Relaxed surfaces of MnNiGe (P63/mmc)

Miller indices refer to the conventional cell with roughly a = 4.1 Å, c = 5.5 Å. A slab's termination, or an adsorbate's site, needn't be the most stable one. Unless it was free, the lattice is the bulk crystal's, which may come from another functional.

A (0001) slab (8 Ge, 8 Mn and 8 Ni atoms), relaxed in r2SCAN:
24
Lattice="4.0397 0 0 0 7.0872 0 0 0 25.232" pbc="T T F"
Mn 2.02 3.578 7.297
Ge 0 2.253 8.174
Ge 2.02 5.948 8.371
Ni 0 4.657 8.628
Ni 2.02 1.228 8.729
Mn 0 0.043 9.736
Mn 2.02 3.473 9.936
Ni 2.02 5.903 11.011
Ge 0 4.721 11.089
Ge 2.02 1.157 11.242
Ni 0 2.374 11.392
Mn 0 6.963 12.568
Mn 2.02 3.668 12.664
Ni 2.02 1.17 13.841
Ge 0 2.386 13.99
Ge 2.02 5.91 14.142
Ni 0 4.728 14.223
Mn 0 0.07 15.296
Mn 2.02 3.501 15.496
Ni 0 2.316 16.503
Ni 2.02 5.974 16.603
Ge 0 4.683 16.861
Ge 2.02 1.29 17.056
Mn 0 7.053 17.935

A (0001) slab (8 Ge, 8 Mn and 8 Ni atoms), relaxed in r2SCAN with the first 12 atoms held:
24
Lattice="4.0397 0 0 0 7.0872 0 0 0 23.863" pbc="T T F"
Mn 0 0 9.878
Mn 2.02 3.544 9.878
Ge 2.02 1.184 11.247
Ni 0 2.383 11.247
Ge 0 4.727 11.247
Ni 2.02 5.927 11.247
Mn 0 0 12.616
Mn 2.02 3.544 12.616
Ni 2.02 1.16 13.985
Ge 0 2.36 13.985
Ni 0 4.704 13.985
Ge 2.02 5.904 13.985
Mn 0 0.022 7.181
Mn 2.02 3.566 7.181
Ge 0 2.366 8.373
Ge 2.02 5.91 8.373
Ni 2.02 1.167 8.469
Ni 0 4.71 8.469
Mn 0 0.007 15.427
Mn 2.02 3.551 15.427
Ni 0 2.365 16.406
Ni 2.02 5.908 16.406
Ge 2.02 1.189 16.691
Ge 0 4.732 16.691

A (10-13) slab (28 Ge, 28 Mn and 28 Ni atoms), relaxed in r2SCAN:
84
Lattice="8.1577 0 0 2.1562 11.8678 0 0 0 25.6158" pbc="T T F"
Mn 2.104 1.744 7.264
Ge 4.23 10.935 7.299
Ge 8.305 11.024 7.418
Mn 2.157 9.395 7.834
Mn 6.217 9.377 7.863
Ni 0.089 0.116 7.986
Ni 4.073 0.076 8.063
Ge 8.264 7.744 8.317
Ni 2.136 6.724 8.371
Ni 6.222 6.691 8.414
Ge 4.188 7.718 8.4
Ge 8.117 2.417 8.539
Mn 4.175 4.993 8.641
Ge 4.203 2.327 8.737
Mn 8.224 5.044 8.681
Ni 2.088 3.244 9.445
Mn 6.233 0.74 9.51
Ni 6.184 3.326 9.544
Mn 2.046 0.593 9.633
Ni 4.213 9.756 9.722
Ni 8.278 9.757 9.697
Ge 2.164 10.857 10.162
Ge 2.118 5.431 10.341
Ge 6.268 10.846 10.253
Mn 6.321 8.14 10.382
Mn 2.044 8.174 10.407
Ge 6.214 5.45 10.463
Ni 4.153 6.553 10.827
Ni 4.153 1.161 11.106
Mn 8.267 3.686 11.127
Mn 4.118 3.851 11.197
Ni 8.273 6.359 11.205
Ni 8.224 0.951 11.452
Ge 2.102 2.121 11.71
Ge 6.189 2.069 11.821
Ge 4.181 8.608 11.945
Mn 8.316 11.194 11.983
Mn 4.254 11.288 12.091
Ge 8.273 8.47 12.206
Ni 6.24 9.61 12.547
Ni 6.225 4.221 12.742
Mn 2.329 6.739 12.772
Mn 6.062 6.89 12.844
Ni 2.166 9.407 12.873
Ni 2.151 4.019 13.069
Ge 8.276 5.159 13.41
Mn 4.137 2.341 13.525
Mn 8.233 2.435 13.633
Ge 4.21 5.021 13.671
Ge 2.202 11.559 13.794
Ge 6.289 11.507 13.905
Ni 6.169 0.81 14.164
Ni 8.276 7.269 14.411
Mn 4.273 9.778 14.419
Ni 2.082 0.6 14.51
Mn 8.281 9.943 14.489
Ni 4.238 7.076 14.789
Mn 2.07 5.489 15.234
Mn 6.347 5.455 15.209
Ge 2.178 8.179 15.153
Ge 6.273 8.197 15.275
Ge 2.123 2.782 15.362
Ge 6.227 2.772 15.454
Ni 4.178 3.872 15.894
Ni 8.271 3.872 15.919
Mn 4.189 1.167 15.983
Mn 8.16 1.021 16.105
Ni 2.207 10.303 16.072
Ni 6.303 10.385 16.171
Mn 8.325 8.584 16.935
Ge 4.188 11.302 16.879
Mn 4.216 8.635 16.975
Ge 8.431 11.212 17.077
Ge 4.203 5.911 17.216
Ni 2.169 6.937 17.202
Ni 6.255 6.904 17.245
Ge 8.285 5.885 17.299
Ni 6.146 1.644 17.63
Ni 2.162 1.685 17.553
Mn 6.234 4.233 17.781
Mn 2.174 4.252 17.753
Ge 8.244 2.604 18.198
Ge 4.161 2.693 18.317
Mn 4.131 0.017 18.352

A (11-24) slab (20 Ge, 20 Mn and 20 Ni atoms), relaxed in r2SCAN:
60
Lattice="7.0872 0 0 0 9.7604 0 0 0 24.4791" pbc="T T F"
Mn 3.497 0.198 7.094
Ge 4.776 2.552 7.095
Mn 3.59 5.078 7.094
Ge 2.311 7.433 7.095
Ni 2.504 2.655 7.428
Ni 4.583 7.535 7.428
Mn 0.02 1.857 8.066
Ge 1.146 4.358 8.103
Mn 7.067 6.737 8.066
Ge 5.941 9.238 8.103
Ni 5.912 4.196 8.377
Ni 1.175 9.077 8.377
Ge 2.343 1.179 9.241
Ge 4.745 6.059 9.241
Ni 4.713 1.079 9.428
Ni 2.374 5.959 9.428
Mn 3.651 3.584 9.455
Mn 3.436 8.464 9.455
Ni 1.188 2.937 10.29
Ni 5.899 7.817 10.29
Mn 0.123 0.396 10.533
Ge 5.949 2.763 10.502
Mn 6.964 5.276 10.533
Ge 1.139 7.643 10.502
Ge 2.391 4.553 11.488
Ge 4.697 9.433 11.488
Mn 3.317 1.969 11.706
Mn 3.771 6.849 11.706
Ni 4.727 4.23 11.872
Ni 2.36 9.11 11.872
Ni 5.904 1.33 12.607
Ni 1.183 6.21 12.607
Mn 0.227 3.591 12.773
Mn 6.86 8.471 12.773
Ge 1.153 1.007 12.991
Ge 5.934 5.887 12.991
Mn 3.666 0.284 13.946
Mn 3.421 5.164 13.946
Ge 4.682 2.797 13.978
Ge 2.405 7.677 13.978
Ni 2.355 2.623 14.189
Ni 4.732 7.503 14.189
Mn 6.979 1.975 15.024
Mn 0.108 6.855 15.024
Ni 5.918 4.481 15.051
Ni 1.169 9.361 15.051
Ge 1.201 4.38 15.238
Ge 5.886 9.261 15.238
Ni 4.719 1.363 16.102
Ni 2.368 6.243 16.102
Ge 2.398 1.201 16.376
Mn 3.523 3.703 16.413
Ge 4.689 6.081 16.376
Mn 3.564 8.583 16.413
Ni 1.04 2.905 17.051
Ni 6.047 7.785 17.051
Mn 7.041 0.482 17.385
Ge 5.855 3.007 17.384
Mn 0.047 5.362 17.385
Ge 1.232 7.887 17.384
